Relaxed crystal structures

SiOS (P41), relaxed in r2SCAN:
{"group": "P4_1", "cell": {"a": 5.555, "c": 7.355}, "sites": [["Si", "4a", 0.3457, 0.7721, 0], ["O", "4a", 0.2867, 0.6212, 0.1822], ["S", "4a", 0.1506, 0.6658, 0.7637]]}

PON (I41/a), relaxed in r2SCAN:
{"group": "I4_1/a", "origin": 1, "cell": {"a": 9.303, "c": 8.796}, "sites": [["P", "16f", 0.1736, 0.1301, 0.0307], ["N", "16f", 0.0358, 0.1963, 0.9572], ["O", "16f", 0.2007, 0.1909, 0.1975]]}

SiOS (I41/a), relaxed in r2SCAN:
{"group": "I4_1/a", "origin": 1, "cell": {"a": 9.063, "c": 11.041}, "sites": [["Si", "16f", 0.2045, 0.11, 0.0462], ["O", "16f", 0.0598, 0.1985, 0.0001], ["S", "16f", 0.214, 0.0986, 0.2383]]}

PON (I41/a), relaxed in r2SCAN:
{"group": "I4_1/a", "origin": 1, "cell": {"a": 9.55, "c": 8.538}, "sites": [["P", "16f", 0.1701, 0.122, 0.0421], ["O", "16f", 0.0426, 0.1526, 0.9237], ["N", "16f", 0.1491, 0.1905, 0.2048]]}

PON (I-43m), relaxed in r2SCAN:
{"group": "I-43m", "cell": {"a": 13.805}, "sites": [["P", "48h", 0.2753, 0.1239, 0.4245], ["N", "24g", 0.2211, 0.2211, 0.4091], ["N", "24g", 0.1246, 0.1246, 0.6102], ["O", "48h", 0.037, 0.2031, 0.3963]]}

SiOS (I-43m), relaxed in r2SCAN:
{"group": "I-43m", "cell": {"a": 15.26}, "sites": [["Si", "48h", 0.2837, 0.1221, 0.4447], ["S", "24g", 0.2522, 0.2522, 0.4093], ["S", "24g", 0.0802, 0.0802, 0.6049], ["O", "48h", 0.0499, 0.2241, 0.3939]]}
